Relaxed crystal structures

YSCl (Pmmn), relaxed in r2SCAN+rVV10:
{"group": "Pmmn", "origin": 2, "cell": {"a": 3.998, "b": 5.345, "c": 7.435}, "sites": [["Y", "2a", 0.25, 0.25, 0.1567], ["S", "2b", 0.25, 0.75, 0.0963], ["Cl", "2b", 0.25, 0.75, 0.6069]]}

YOCl (P4/nmm), relaxed in r2SCAN+rVV10:
{"group": "P4/nmm", "origin": 2, "cell": {"a": 3.881, "c": 6.636}, "sites": [["Y", "2c", 0.25, 0.25, 0.1681], ["O", "2a", 0.75, 0.25, 0], ["Cl", "2c", 0.25, 0.25, 0.6288]]}

LuOCl (P4/nmm), relaxed in r2SCAN+rVV10:
{"group": "P4/nmm", "origin": 2, "cell": {"a": 3.813, "c": 6.554}, "sites": [["Lu", "2c", 0.25, 0.25, 0.1679], ["O", "2a", 0.75, 0.25, 0], ["Cl", "2c", 0.25, 0.25, 0.6282]]}

LuOCl (R-3m), relaxed in optB86b-vdW:
{"group": "R-3m", "cell": {"a": 3.702, "c": 27.748}, "sites": [["Lu", "6c", 0, 0, 0.1159], ["O", "6c", 0, 0, 0.1968], ["Cl", "6c", 0, 0, 0.3874]]}

LuOCl (P4/nmm), relaxed in optB86b-vdW:
{"group": "P4/nmm", "origin": 2, "cell": {"a": 3.82, "c": 6.558}, "sites": [["Lu", "2c", 0.25, 0.25, 0.1679], ["O", "2a", 0.75, 0.25, 0], ["Cl", "2c", 0.25, 0.25, 0.6274]]}

HfNCl (R-3m), relaxed in r2SCAN+rVV10:
{"group": "R-3m", "cell": {"a": 3.565, "c": 27.621}, "sites": [["Hf", "6c", 0, 0, 0.1195], ["N", "6c", 0, 0, 0.1976], ["Cl", "6c", 0, 0, 0.3877]]}

LuOCl (Pmmn), relaxed in r2SCAN+rVV10:
{"group": "Pmmn", "origin": 2, "cell": {"a": 3.66, "b": 4.111, "c": 8.22}, "sites": [["Lu", "2a", 0.25, 0.25, 0.1247], ["O", "2b", 0.25, 0.75, 0.0346], ["Cl", "2b", 0.25, 0.75, 0.6488]]}

LuOCl (C2/m), relaxed in r2SCAN+rVV10:
{"group": "C2/m", "cell": {"a": 9.627, "b": 3.715, "c": 6.539, "beta": 105.31}, "sites": [["Lu", "4i", 0.2961, 0, 0.2112], ["O", "4i", 0.1509, 0, 0.9018], ["Cl", "4i", 0.388, 0, 0.6536]]}
